Relaxed point defects in Y2MgTe4 (R-3m)

Each is one defect in a periodic cell, named by the atoms that it adds and removes. Nearby atoms may have rearranged, and its site needn't be the most stable one. Unless it was free, the lattice is the bulk crystal's, which may come from another functional.

One Te vacancy (Mg7Te27Y14, charge +2), relaxed in r2SCAN+rVV10:
48
Lattice="-10.789 3.7374 0 -2.1578 11.2122 0 0 -4.9832 -13.9308" pbc="T T T"
Te -6.576 3.686 -12.276
Te -10.782 3.858 -12.276
Te -8.542 7.418 -12.273
Te -8.697 -0.027 -12.176
Te -4.316 0 -12.234
Te -2.158 3.81 -12.18
Te -4.258 7.45 -12.174
Y -10.798 1.542 -10.403
Y -4.549 4.836 -10.413
Y -10.544 8.599 -10.404
Y -6.5 1.19 -10.187
Y -2.192 1.305 -10.188
Y -6.405 8.731 -10.188
Y -8.626 4.985 -10.103
Te -2.101 -1.233 -8.592
Te -8.694 2.421 -8.578
Te -4.35 2.55 -8.599
Te -6.374 6.214 -8.587
Te -10.818 6.328 -8.587
Te -8.661 9.914 -8.597
Te -4.319 -0.005 -5.315
Te -10.789 3.735 -5.304
Te -6.469 3.738 -5.301
Te -2.164 3.743 -5.312
Te -8.635 7.478 -5.311
Te -4.307 7.474 -5.31
Te -10.79 11.204 -5.325
Y -6.476 1.242 -3.723
Y -2.165 1.242 -3.725
Y -8.634 4.99 -3.725
Y -4.317 4.986 -3.706
Y -10.79 8.723 -3.718
Y -6.476 8.72 -3.722
Y -2.149 8.72 -3.721
Te -8.633 9.967 -1.657
Te -8.612 2.516 -1.627
Te -4.302 2.477 -1.626
Te -10.814 6.231 -1.63
Te -6.49 6.227 -1.626
Te -2.152 6.248 -1.62
Te -4.304 9.944 -1.626
Mg -8.682 7.45 -0.093
Mg -6.431 11.182 -0.091
Mg -10.784 11.272 -0.09
Mg -10.789 3.74 -0.049
Mg -2.18 3.747 -0.025
Mg -6.445 3.758 -0.03
Mg -4.312 7.443 -0.03

One Te vacancy (Mg7Te27Y14, charge -2, atomic moments summing to 0.9 μB), relaxed in r2SCAN+rVV10:
48
Lattice="-10.789 3.7374 0 -2.1578 11.2122 0 0 -4.9832 -13.9308" pbc="T T T"
Mg -6.442 -1.239 -13.866
Mg -8.643 2.513 -13.864
Mg -2.182 6.2 -13.868
Mg -6.476 6.214 -13.806
Te -8.649 -0.003 -12.255
Te -4.3 0.034 -12.318
Te -10.844 3.748 -12.321
Te -2.161 3.686 -12.33
Te -8.634 7.495 -12.261
Te -6.542 3.751 -12.225
Te -4.309 7.436 -12.249
Y -10.832 1.24 -10.255
Y -2.178 1.238 -10.269
Y -6.467 1.268 -10.267
Y -8.652 4.993 -10.264
Y -4.341 4.973 -10.287
Y -10.8 8.687 -10.271
Y -6.481 8.728 -10.299
Te -8.66 2.49 -8.652
Te -2.171 6.209 -8.653
Te -8.642 9.971 -8.666
Te -2.185 -1.245 -8.635
Te -4.323 2.492 -8.635
Te -10.825 6.224 -8.63
Te -6.484 6.244 -8.648
Te -4.303 -0.002 -5.267
Te -10.777 3.702 -5.236
Te -6.407 3.751 -5.238
Te -8.657 7.507 -5.246
Te -2.143 3.776 -5.14
Te -4.254 7.438 -5.146
Te -10.814 11.191 -5.141
Y -8.606 4.993 -3.667
Y -6.478 8.715 -3.655
Y -2.139 1.218 -3.633
Y -6.447 1.265 -3.645
Y -4.3 4.972 -3.492
Y -10.771 8.715 -3.505
Y -2.145 8.741 -3.514
Te -4.331 2.428 -1.602
Te -8.587 2.539 -1.618
Te -10.753 6.174 -1.607
Te -6.523 6.252 -1.605
Te -8.557 9.957 -1.617
Te -4.344 9.997 -1.606
Mg -3.671 7.122 -0.724
Mg -2.13 4.351 -0.624
Mg -11.246 10.923 -0.544

One Te vacancy (Mg7Te27Y14, charge +1, atomic moments summing to 0.4 μB), relaxed in r2SCAN+rVV10:
48
Lattice="-10.789 3.7374 0 -2.1578 11.2122 0 0 -4.9832 -13.9308" pbc="T T T"
Te -8.632 0.004 -12.268
Te -2.15 3.733 -12.261
Te -4.325 7.474 -12.264
Te -4.317 0.001 -12.249
Te -10.782 3.737 -12.242
Te -6.479 3.764 -12.238
Te -8.654 7.47 -12.234
Y -10.793 1.27 -10.322
Y -4.327 4.971 -10.316
Y -10.776 8.725 -10.302
Y -6.479 1.241 -10.211
Y -2.161 1.255 -10.203
Y -8.632 4.99 -10.154
Y -6.466 8.722 -10.209
Te -2.115 -1.287 -8.627
Te -8.692 2.432 -8.617
Te -4.307 2.553 -8.626
Te -6.395 6.217 -8.613
Te -10.815 6.312 -8.607
Te -8.685 9.957 -8.622
Te -4.317 -0.001 -5.31
Te -10.786 3.739 -5.3
Te -6.477 3.741 -5.308
Te -2.158 3.74 -5.311
Te -8.624 7.481 -5.308
Te -4.305 7.48 -5.314
Te -10.791 11.2 -5.32
Y -6.478 1.249 -3.721
Y -2.162 1.245 -3.711
Y -8.631 4.992 -3.711
Y -4.317 4.988 -3.717
Y -10.787 8.718 -3.712
Y -6.468 8.722 -3.714
Y -2.15 8.722 -3.712
Te -8.621 2.498 -1.644
Te -4.32 2.492 -1.645
Te -10.794 6.231 -1.64
Te -6.474 6.235 -1.639
Te -2.154 6.23 -1.647
Te -8.631 9.969 -1.648
Te -4.311 9.959 -1.64
Mg -0.001 0.001 -0.024
Mg -6.457 3.746 -0.018
Mg -2.168 3.748 -0.018
Mg -8.636 7.478 -0.038
Mg -4.313 7.46 -0.015
Mg -10.786 11.218 -0.044
Mg -6.468 11.212 -0.038

One Te vacancy (Mg7Te27Y14, charge -1, atomic moments summing to 0.4 μB), relaxed in r2SCAN+rVV10:
48
Lattice="-10.789 3.7374 0 -2.1578 11.2122 0 0 -4.9832 -13.9308" pbc="T T T"
Mg -6.458 -1.236 -13.851
Mg -8.643 2.513 -13.853
Mg -2.195 6.225 -13.858
Mg -6.49 6.171 -13.801
Te -8.67 0.002 -12.267
Te -4.35 0.027 -12.276
Te -2.202 3.686 -12.317
Te -10.896 3.761 -12.345
Te -8.685 7.474 -12.299
Te -4.345 7.453 -12.28
Te -6.573 3.745 -12.224
Y -10.861 1.232 -10.258
Y -8.681 4.995 -10.264
Y -4.372 4.973 -10.277
Y -10.828 8.685 -10.264
Y -6.516 8.723 -10.288
Y -2.206 1.239 -10.232
Y -6.505 1.269 -10.238
Te -8.706 2.498 -8.66
Te -6.517 6.239 -8.652
Te -2.198 6.209 -8.657
Te -8.672 9.962 -8.663
Te -2.211 -1.264 -8.635
Te -4.355 2.499 -8.622
Te -10.842 6.226 -8.622
Te -4.267 -0.002 -5.275
Te -10.75 3.744 -5.266
Te -6.414 3.752 -5.272
Te -8.593 7.516 -5.299
Te -2.119 3.765 -5.161
Te -10.774 11.21 -5.221
Te -4.2 7.414 -5.135
Y -6.432 1.257 -3.672
Y -8.578 5.017 -3.685
Y -6.425 8.718 -3.663
Y -2.123 1.224 -3.634
Y -10.698 8.729 -3.631
Y -2.068 8.785 -3.588
Y -4.311 4.921 -3.529
Te -4.308 2.387 -1.618
Te -8.579 2.617 -1.643
Te -10.773 6.289 -1.622
Te -6.433 6.259 -1.61
Te -4.256 9.882 -1.608
Te -8.586 9.961 -1.646
Mg -3.599 7.035 -0.633
Mg -2.232 4.191 -0.391
Mg -11.11 11.092 -0.357

One Te vacancy (Mg7Te27Y14, charge -3, atomic moments summing to 0.5 μB), relaxed in r2SCAN+rVV10:
48
Lattice="-10.789 3.7374 0 -2.1578 11.2122 0 0 -4.9832 -13.9308" pbc="T T T"
Mg -6.433 -1.229 -13.871
Mg -8.658 2.523 -13.879
Mg -2.164 6.197 -13.879
Mg -6.473 6.19 -13.8
Te -10.889 3.746 -12.34
Te -2.195 3.704 -12.311
Te -8.668 7.493 -12.257
Te -8.674 -0.002 -12.241
Te -4.375 0.011 -12.248
Te -6.581 3.74 -12.21
Te -4.343 7.446 -12.249
Y -2.21 1.237 -10.302
Y -10.866 1.256 -10.274
Y -8.699 4.993 -10.283
Y -4.368 4.974 -10.299
Y -10.848 8.681 -10.275
Y -6.531 8.737 -10.286
Y -6.5 1.251 -10.241
Te -8.705 2.497 -8.654
Te -6.531 6.232 -8.659
Te -2.21 6.227 -8.661
Te -2.215 -1.244 -8.644
Te -4.344 2.496 -8.641
Te -10.864 6.218 -8.634
Te -8.702 9.953 -8.64
Te -4.244 -0.009 -5.261
Te -10.747 3.7 -5.215
Te -6.366 3.77 -5.248
Te -8.65 7.55 -5.215
Te -10.777 11.195 -5.157
Te -2.111 3.774 -5.094
Te -4.201 7.416 -5.108
Y -6.41 1.276 -3.676
Y -8.57 5.011 -3.678
Y -2.1 1.207 -3.603
Y -6.437 8.702 -3.642
Y -2.08 8.726 -3.475
Y -4.271 4.953 -3.436
Y -10.775 8.767 -3.44
Te -4.355 2.365 -1.607
Te -8.507 2.626 -1.649
Te -10.719 6.173 -1.606
Te -6.498 6.266 -1.585
Te -8.48 9.955 -1.624
Te -4.29 9.985 -1.592
Mg -3.535 7.037 -0.834
Mg -11.237 10.982 -0.698
Mg -2.199 4.317 -0.647

One Y vacancy (Mg7Te28Y13, charge -2, atomic moments summing to 0.6 μB), relaxed in r2SCAN+rVV10:
48
Lattice="-10.789 3.7374 0 -2.1578 11.2122 0 0 -4.9832 -13.9308" pbc="T T T"
Mg -6.469 -1.23 -13.89
Mg -8.652 2.491 -13.883
Mg -6.474 6.229 -13.918
Mg -2.156 6.217 -13.894
Mg -2.161 -1.208 -13.822
Mg -4.289 2.475 -13.818
Mg -10.828 6.207 -13.82
Te -2.16 3.827 -12.353
Te -4.399 -0.055 -12.338
Te -8.646 0.002 -12.261
Te -10.722 3.701 -12.342
Te -6.468 3.755 -12.275
Te -8.632 7.453 -12.286
Te -4.338 7.475 -12.271
Y -6.429 1.223 -10.246
Y -10.829 1.339 -10.238
Y -4.26 4.884 -10.226
Y -8.725 5.024 -10.19
Y -10.82 8.636 -10.213
Y -6.465 8.755 -10.227
Te -2.215 -1.031 -8.722
Te -4.125 2.303 -8.748
Te -10.871 6.203 -8.705
Te -6.424 6.215 -8.667
Te -2.179 6.291 -8.653
Te -8.603 2.483 -8.641
Te -8.653 9.955 -8.645
Te -4.318 0.005 -5.331
Te -10.773 3.727 -5.301
Te -6.457 3.75 -5.305
Te -2.158 3.743 -5.301
Te -8.653 7.469 -5.306
Te -4.304 7.485 -5.3
Te -10.791 11.211 -5.287
Y -2.16 1.236 -3.714
Y -6.46 1.252 -3.707
Y -8.628 4.986 -3.686
Y -4.312 4.992 -3.684
Y -10.793 8.714 -3.68
Y -6.49 8.73 -3.717
Y -2.155 8.73 -3.674
Te -8.594 2.492 -1.67
Te -4.291 2.48 -1.684
Te -10.807 6.2 -1.673
Te -2.158 6.23 -1.659
Te -6.485 6.261 -1.673
Te -8.629 9.99 -1.684
Te -4.344 9.959 -1.688

One interstitial Te atom (Mg7Te29Y14, charge -2), loosely relaxed in r2SCAN+rVV10:
50
Lattice="-10.789 3.7374 0 -2.1578 11.2122 0 0 -4.9832 -13.9308" pbc="T T T"
Mg -6.547 -1.297 -13.913
Mg -2.136 -1.226 -13.899
Mg -8.624 2.464 -13.929
Mg -10.698 6.171 -13.885
Mg -2.21 6.249 -13.887
Mg -6.488 6.357 -13.914
Mg -4.319 2.484 -13.847
Te -4.418 -0.119 -12.385
Te -2.021 3.69 -12.397
Te -6.499 3.914 -12.409
Te -8.702 -0.036 -12.318
Te -10.716 3.708 -12.294
Te -4.35 7.55 -12.276
Te -8.644 7.499 -12.243
Y -2.318 1.055 -10.486
Y -6.566 1.493 -10.539
Y -4.098 4.919 -10.494
Y -10.802 1.242 -10.196
Y -8.686 5.172 -9.951
Y -6.593 8.608 -9.974
Y -10.649 8.681 -9.973
Te -4.332 2.479 -8.874
Te -6.432 -0.627 -8.74
Te -8.654 2.522 -8.66
Te -5.979 5.888 -8.686
Te -11.346 5.986 -8.69
Te -2.174 -1.279 -8.619
Te -2.135 6.234 -8.639
Te -8.635 7.511 -8.139
Te -4.29 -0.039 -5.305
Te -10.748 3.743 -5.281
Te -6.477 3.743 -5.29
Te -2.155 3.742 -5.291
Te -4.32 7.472 -5.268
Te -10.786 11.182 -5.308
Te -8.608 7.449 -4.894
Y -6.458 1.225 -3.742
Y -2.147 1.241 -3.713
Y -4.317 4.974 -3.688
Y -2.14 8.72 -3.707
Y -8.613 4.89 -3.57
Y -10.85 8.751 -3.607
Y -6.392 8.756 -3.577
Te -8.599 2.425 -1.674
Te -4.321 2.473 -1.709
Te -8.625 10.012 -1.663
Te -4.264 9.986 -1.655
Te -10.825 6.212 -1.65
Te -6.446 6.211 -1.621
Te -2.177 6.231 -1.649

One interstitial Te atom (Mg7Te29Y14, charge -1, atomic moments summing to 0.7 μB), loosely relaxed in r2SCAN+rVV10:
50
Lattice="-10.789 3.7374 0 -2.1578 11.2122 0 0 -4.9832 -13.9308" pbc="T T T"
Mg -2.134 -1.24 -13.916
Mg -4.317 2.484 -13.873
Mg -10.731 6.168 -13.899
Mg -2.189 6.227 -13.897
Te -4.384 -0.117 -12.358
Te -2.046 3.686 -12.352
Te -6.501 3.893 -12.394
Te -8.692 -0.052 -12.306
Te -10.724 3.714 -12.287
Te -8.647 7.499 -12.258
Te -4.343 7.529 -12.276
Y -6.541 1.475 -10.552
Y -4.138 4.927 -10.452
Y -2.29 1.082 -10.426
Y -10.805 1.24 -10.204
Y -6.545 8.662 -10.078
Y -8.672 5.184 -10.022
Y -10.688 8.69 -10.034
Te -4.329 2.473 -8.834
Te -6.491 -0.601 -8.662
Te -8.636 2.543 -8.705
Te -6.077 5.893 -8.653
Te -2.178 -1.287 -8.601
Te -11.215 5.97 -8.646
Te -2.151 6.219 -8.633
Te -8.556 7.773 -8.166
Te -4.291 -0.044 -5.3
Te -10.752 3.725 -5.286
Te -6.484 3.721 -5.292
Te -2.154 3.738 -5.298
Te -4.33 7.468 -5.28
Te -10.793 11.172 -5.304
Te -8.616 7.42 -4.893
Y -6.462 1.212 -3.733
Y -2.145 1.238 -3.717
Y -4.324 4.967 -3.702
Y -2.151 8.707 -3.71
Y -8.621 4.862 -3.569
Y -10.856 8.74 -3.606
Y -6.398 8.744 -3.583
Te -8.611 2.412 -1.66
Te -4.318 2.472 -1.701
Te -8.63 9.997 -1.652
Te -10.821 6.199 -1.641
Te -6.449 6.201 -1.612
Te -2.186 6.225 -1.642
Te -4.268 9.978 -1.648
Mg -6.527 3.693 -0.004
Mg -8.636 7.446 -0.01
Mg -6.481 11.315 -0.01

One interstitial Y atom (Mg7Te28Y15, charge +3), relaxed in r2SCAN+rVV10:
50
Lattice="-10.789 3.7374 0 -2.1578 11.2122 0 0 -4.9832 -13.9308" pbc="T T T"
Te -8.594 -0.025 -12.368
Te -4.312 0.059 -12.437
Te -10.838 3.711 -12.385
Te -2.16 3.746 -12.404
Te -6.471 3.771 -12.394
Te -8.692 7.44 -12.427
Te -4.263 7.456 -12.438
Y -6.473 8.725 -10.71
Y -10.719 1.183 -10.378
Y -6.457 1.344 -10.377
Y -2.181 1.31 -10.363
Y -8.727 4.941 -10.387
Y -4.252 4.973 -10.364
Y -10.836 8.662 -10.351
Te -6.499 6.271 -8.859
Te -2.185 -1.277 -8.842
Te -8.591 9.962 -8.848
Te -8.638 2.494 -8.734
Te -4.318 2.516 -8.714
Te -10.806 6.203 -8.707
Te -2.144 6.217 -8.711
Y -6.473 8.72 -7.083
Te -6.472 3.709 -5.453
Te -10.772 3.762 -5.459
Te -10.807 11.222 -5.457
Te -2.154 3.735 -5.435
Te -4.292 -0.041 -5.309
Te -8.605 7.506 -5.324
Te -4.357 7.477 -5.317
Y -6.54 1.254 -3.802
Y -2.064 1.288 -3.78
Y -8.609 4.919 -3.803
Y -4.334 4.884 -3.79
Y -10.862 8.782 -3.79
Y -2.113 8.779 -3.815
Y -6.476 8.717 -3.456
Te -8.63 2.484 -1.762
Te -4.317 2.457 -1.772
Te -10.741 6.256 -1.78
Te -2.196 6.253 -1.798
Te -6.478 6.17 -1.732
Te -8.687 9.984 -1.728
Te -4.257 10.002 -1.74
Mg -2.15 3.747 -0.169
Mg -6.469 3.703 -0.107
Mg -10.726 3.777 -0.118
Mg -8.64 7.465 -0.063
Mg -4.323 7.509 -0.131
Mg -10.857 11.177 -0.115
Mg -6.477 11.211 -0.119

One interstitial Y atom (Mg7Te28Y15, charge +2, atomic moments summing to 0.6 μB), relaxed in r2SCAN+rVV10:
50
Lattice="-10.789 3.7374 0 -2.1578 11.2122 0 0 -4.9832 -13.9308" pbc="T T T"
Te -8.604 -0.022 -12.379
Te -4.304 0.044 -12.429
Te -10.825 3.718 -12.388
Te -2.164 3.743 -12.406
Te -6.475 3.769 -12.396
Te -8.676 7.446 -12.418
Te -4.281 7.465 -12.423
Y -6.474 8.724 -10.589
Y -10.735 1.192 -10.375
Y -6.451 1.322 -10.385
Y -2.179 1.297 -10.365
Y -8.715 4.955 -10.378
Y -4.265 4.982 -10.366
Y -10.829 8.672 -10.355
Te -2.151 -1.251 -8.808
Te -6.498 6.225 -8.814
Te -8.631 9.985 -8.813
Te -8.626 2.485 -8.748
Te -4.315 2.512 -8.723
Te -10.805 6.217 -8.711
Te -2.151 6.218 -8.714
Y -6.475 8.72 -7.083
Te -10.775 3.748 -5.456
Te -10.798 11.221 -5.452
Te -4.292 0.004 -5.352
Te -6.474 3.713 -5.443
Te -2.164 3.744 -5.419
Te -8.641 7.48 -5.356
Te -4.318 7.456 -5.355
Y -6.525 1.245 -3.801
Y -2.075 1.275 -3.789
Y -8.612 4.93 -3.802
Y -4.339 4.906 -3.782
Y -10.846 8.774 -3.79
Y -2.121 8.769 -3.811
Y -6.474 8.717 -3.578
Te -8.626 2.485 -1.761
Te -4.315 2.46 -1.77
Te -10.755 6.249 -1.778
Te -2.186 6.251 -1.787
Te -6.488 6.185 -1.739
Te -8.666 9.974 -1.743
Te -4.272 9.997 -1.749
Mg -2.157 3.742 -0.154
Mg -6.46 3.711 -0.105
Mg -10.748 3.769 -0.119
Mg -8.635 7.469 -0.08
Mg -4.332 7.501 -0.132
Mg -10.832 11.182 -0.117
Mg -6.475 11.212 -0.118

One interstitial Mg atom (Mg8Te28Y14, charge +2), relaxed in r2SCAN+rVV10:
50
Lattice="-10.789 3.7374 0 -2.1578 11.2122 0 0 -4.9832 -13.9308" pbc="T T T"
Mg -8.635 2.488 -13.896
Te -4.311 0.032 -12.304
Te -10.825 3.724 -12.261
Te -2.155 3.739 -12.27
Te -6.468 3.762 -12.26
Te -8.666 7.457 -12.298
Te -4.282 7.466 -12.308
Te -8.605 -0.02 -12.247
Y -6.468 8.724 -10.447
Y -10.753 1.21 -10.236
Y -6.457 1.296 -10.231
Y -2.178 1.277 -10.222
Y -8.682 4.972 -10.24
Y -4.272 4.989 -10.227
Y -10.803 8.683 -10.216
Te -2.203 -1.282 -8.655
Te -6.484 6.294 -8.666
Te -8.571 9.944 -8.657
Te -8.634 2.498 -8.622
Te -4.322 2.513 -8.601
Te -10.8 6.212 -8.595
Te -2.141 6.226 -8.6
Mg -6.471 8.723 -6.97
Te -4.306 -0.059 -5.274
Te -6.466 3.72 -5.341
Te -2.153 3.737 -5.321
Te -10.77 3.757 -5.341
Te -8.583 7.518 -5.286
Te -4.373 7.5 -5.281
Te -10.8 11.22 -5.345
Y -6.513 1.244 -3.715
Y -2.104 1.261 -3.703
Y -4.33 4.936 -3.71
Y -8.606 4.958 -3.717
Y -10.822 8.761 -3.708
Y -2.139 8.759 -3.724
Y -6.476 8.721 -3.495
Te -8.628 2.492 -1.671
Te -4.317 2.469 -1.683
Te -10.751 6.247 -1.68
Te -2.178 6.251 -1.693
Te -6.475 6.2 -1.636
Te -8.662 9.976 -1.635
Te -4.276 9.985 -1.644
Mg -6.47 3.72 -0.004
Mg -2.151 3.743 -0.045
Mg -10.745 3.755 -0.005
Mg -4.315 7.494 -0.007
Mg -10.828 11.198 -0.006
Mg -6.471 11.213 -0.006

Te in place of one Y atom (Mg7Te29Y13, charge +1), relaxed in r2SCAN+rVV10:
49
Lattice="-10.789 3.7374 0 -2.1578 11.2122 0 0 -4.9832 -13.9308" pbc="T T T"
Mg -2.151 -1.206 -13.928
Te -8.636 0.008 -12.289
Te -4.348 -0.022 -12.282
Te -10.745 3.729 -12.282
Te -6.444 3.732 -12.269
Te -2.168 3.782 -12.287
Te -8.658 7.445 -12.269
Te -4.328 7.506 -12.272
Y -6.478 1.181 -10.3
Y -10.736 1.287 -10.289
Y -8.599 4.937 -10.29
Y -4.287 5.04 -10.301
Y -10.844 8.749 -10.304
Y -6.533 8.711 -10.313
Te -2.164 1.242 -9.789
Te -6.467 6.235 -8.651
Te -8.574 2.482 -8.634
Te -2.173 6.288 -8.645
Te -8.667 9.914 -8.645
Te -2.175 -1.245 -8.499
Te -4.322 2.496 -8.513
Te -10.784 6.24 -8.5
Te -4.319 0.002 -5.313
Te -10.778 3.739 -5.298
Te -6.471 3.741 -5.331
Te -2.166 3.743 -5.306
Te -8.644 7.454 -5.336
Te -4.311 7.492 -5.338
Te -10.783 11.208 -5.319
Y -2.158 1.246 -3.703
Y -6.475 1.25 -3.718
Y -8.625 4.981 -3.697
Y -4.323 4.998 -3.721
Y -10.791 8.72 -3.715
Y -6.484 8.721 -3.729
Y -2.148 8.72 -3.712
Te -8.617 2.487 -1.655
Te -4.306 2.499 -1.662
Te -10.8 6.226 -1.654
Te -6.475 6.245 -1.664
Te -2.158 6.23 -1.668
Te -8.633 9.977 -1.667
Te -4.327 9.955 -1.669
Mg -6.447 3.74 -0.027
Mg -8.644 7.504 -0.025
Mg -4.288 7.46 -0.001
Mg -10.823 11.197 0
Mg -6.473 11.215 -0.045
Mg -2.172 11.19 -0.034

Te in place of one Y atom (Mg7Te29Y13, charge -1), loosely relaxed in r2SCAN+rVV10:
49
Lattice="-10.789 3.7374 0 -2.1578 11.2122 0 0 -4.9832 -13.9308" pbc="T T T"
Mg -2.154 -1.181 -13.876
Mg -4.277 2.46 -13.886
Mg -10.826 6.19 -13.888
Te -2.145 3.782 -12.351
Te -8.652 0.012 -12.325
Te -4.366 -0.027 -12.319
Te -10.73 3.715 -12.333
Te -6.462 3.759 -12.346
Te -8.634 7.444 -12.329
Te -4.345 7.502 -12.337
Y -4.278 4.967 -10.363
Y -6.503 1.239 -10.334
Y -10.831 1.286 -10.302
Y -8.622 4.972 -10.28
Y -10.806 8.724 -10.329
Y -6.518 8.729 -10.323
Te -2.151 1.234 -8.923
Te -8.673 2.475 -8.679
Te -6.411 6.193 -8.711
Te -2.152 6.233 -8.72
Te -8.635 9.995 -8.691
Te -2.229 -1.616 -8.466
Te -4.622 2.663 -8.536
Te -10.454 6.444 -8.501
Te -4.319 0.004 -5.347
Te -10.76 3.729 -5.329
Te -2.16 3.749 -5.342
Te -6.493 3.765 -5.308
Te -8.61 7.478 -5.296
Te -4.299 7.45 -5.282
Te -10.787 11.207 -5.336
Y -2.153 1.245 -3.753
Y -6.472 1.255 -3.742
Y -8.637 4.994 -3.682
Y -4.32 4.966 -3.701
Y -10.792 8.718 -3.724
Y -6.462 8.738 -3.72
Y -2.139 8.725 -3.71
Te -8.594 2.487 -1.688
Te -4.299 2.483 -1.712
Te -10.818 6.211 -1.694
Te -2.151 6.226 -1.688
Te -6.473 6.261 -1.685
Te -8.637 9.988 -1.716
Te -4.323 9.965 -1.707
Mg -6.477 11.22 -0.066
Mg -6.43 3.768 -0.005
Mg -8.675 7.503 -0.017
Mg -2.162 11.168 -0.017

Te in place of one Y atom (Mg7Te29Y13, charge -3), loosely relaxed in r2SCAN+rVV10:
49
Lattice="-10.789 3.7374 0 -2.1578 11.2122 0 0 -4.9832 -13.9308" pbc="T T T"
Mg -6.512 6.213 -13.918
Mg -6.492 -1.251 -13.845
Mg -2.227 -1.209 -13.809
Mg -4.351 2.471 -13.789
Mg -10.866 6.167 -13.766
Te -2.24 3.965 -12.552
Te -10.65 3.541 -12.511
Te -8.676 -0.069 -12.29
Te -4.409 -0.014 -12.329
Te -6.537 3.757 -12.328
Te -8.665 7.427 -12.31
Te -4.395 7.476 -12.325
Y -10.908 1.245 -10.225
Y -6.527 1.285 -10.247
Y -4.343 4.837 -10.236
Y -8.917 5.039 -10.166
Y -10.881 8.516 -10.199
Y -6.458 8.761 -10.216
Te -1.084 1.937 -9.932
Te -8.746 2.491 -8.656
Te -6.498 6.181 -8.748
Te -2.203 6.167 -8.671
Te -8.681 10.005 -8.711
Te -2.211 -1.368 -8.617
Te -4.51 2.471 -8.629
Te -10.263 6.564 -7.938
Te -4.328 0.008 -5.37
Te -10.779 3.712 -5.307
Te -6.464 3.766 -5.336
Te -2.174 3.763 -5.301
Te -4.322 7.483 -5.299
Te -10.807 11.205 -5.325
Te -8.582 7.499 -5.22
Y -2.18 1.236 -3.749
Y -6.471 1.261 -3.75
Y -8.625 4.943 -3.681
Y -4.331 4.993 -3.695
Y -10.812 8.746 -3.678
Y -2.165 8.714 -3.684
Y -6.436 8.793 -3.68
Te -10.822 6.204 -1.766
Te -8.589 2.479 -1.722
Te -4.319 2.482 -1.711
Te -6.477 6.248 -1.706
Te -2.175 6.226 -1.688
Te -8.638 10.008 -1.734
Te -4.351 9.997 -1.741
Mg -0.032 0.119 -0.058
Mg -8.582 7.362 -0.027

Te in place of one Y atom (Mg7Te29Y13, charge -2, atomic moments summing to 0.6 μB), loosely relaxed in r2SCAN+rVV10:
49
Lattice="-10.789 3.7374 0 -2.1578 11.2122 0 0 -4.9832 -13.9308" pbc="T T T"
Mg -6.49 -1.244 -13.857
Mg -6.515 6.214 -13.926
Mg -2.215 -1.205 -13.837
Mg -4.348 2.48 -13.832
Mg -10.866 6.189 -13.832
Te -2.237 3.976 -12.555
Te -10.683 3.594 -12.449
Te -8.675 -0.054 -12.279
Te -4.395 -0.022 -12.326
Te -6.533 3.758 -12.305
Te -8.69 7.415 -12.276
Te -4.389 7.485 -12.317
Y -6.501 1.231 -10.299
Y -4.319 4.914 -10.282
Y -10.893 1.244 -10.219
Y -8.881 4.999 -10.177
Y -10.909 8.531 -10.21
Y -6.458 8.752 -10.22
Te -1.296 1.962 -9.819
Te -4.312 2.434 -8.682
Te -8.671 2.467 -8.655
Te -6.502 6.148 -8.736
Te -2.198 6.173 -8.65
Te -8.683 9.995 -8.705
Te -2.206 -1.413 -8.592
Te -10.288 6.541 -7.969
Te -4.327 0.009 -5.368
Te -10.782 3.721 -5.301
Te -6.47 3.763 -5.344
Te -2.173 3.758 -5.302
Te -4.325 7.478 -5.301
Te -10.806 11.208 -5.33
Te -8.594 7.494 -5.24
Y -6.472 1.257 -3.75
Y -2.184 1.236 -3.736
Y -8.625 4.95 -3.679
Y -4.335 4.992 -3.698
Y -10.812 8.749 -3.686
Y -2.167 8.714 -3.69
Y -6.443 8.784 -3.688
Te -8.588 2.481 -1.717
Te -4.324 2.481 -1.695
Te -10.826 6.226 -1.737
Te -2.177 6.226 -1.686
Te -6.485 6.25 -1.69
Te -8.645 10.003 -1.722
Te -4.36 9.99 -1.734
Mg -0.027 0.112 -0.082
Mg -8.61 7.405 -0.009

Te in place of one Mg atom (Mg6Te29Y14, charge +2), relaxed in r2SCAN+rVV10:
49
Lattice="-10.789 3.7374 0 -2.1578 11.2122 0 0 -4.9832 -13.9308" pbc="T T T"
Mg -8.618 2.523 -13.922
Mg -10.769 6.191 -13.914
Te -4.298 -0.016 -12.257
Te -10.796 3.718 -12.269
Te -6.442 3.743 -12.285
Te -8.632 7.489 -12.26
Te -4.317 7.493 -12.266
Te -8.618 -0.004 -12.244
Te -2.167 3.726 -12.239
Y -2.135 1.141 -10.164
Y -10.76 1.247 -10.164
Y -6.381 1.33 -10.197
Y -8.627 4.984 -10.231
Y -4.318 5.001 -10.155
Y -10.79 8.708 -10.154
Y -6.56 8.746 -10.159
Te -2.169 -1.309 -8.582
Te -8.586 2.502 -8.626
Te -4.251 2.495 -8.58
Te -10.791 6.198 -8.615
Te -6.497 6.245 -8.605
Te -2.153 6.231 -8.58
Te -8.657 10.044 -8.6
Te -10.786 3.729 -5.363
Te -8.69 7.466 -5.363
Te -10.771 11.268 -5.357
Te -4.281 -0.082 -5.34
Te -6.444 3.714 -5.337
Te -2.151 3.763 -5.327
Te -4.353 7.46 -5.317
Y -6.379 1.214 -3.782
Y -2.15 1.255 -3.785
Y -8.622 4.96 -3.787
Y -2.181 8.714 -3.777
Y -10.806 8.818 -3.775
Y -4.316 4.978 -3.711
Y -6.56 8.63 -3.745
Te -8.624 2.469 -1.674
Te -4.31 2.472 -1.68
Te -10.773 6.236 -1.701
Te -6.499 6.217 -1.655
Te -2.147 6.244 -1.67
Te -8.642 9.978 -1.683
Te -4.323 9.965 -1.697
Mg -6.428 3.73 -0.006
Mg -2.171 3.77 -0.032
Mg -4.327 7.437 -0.017
Mg -6.514 11.218 0.001
Te -12.945 14.945 -0.005
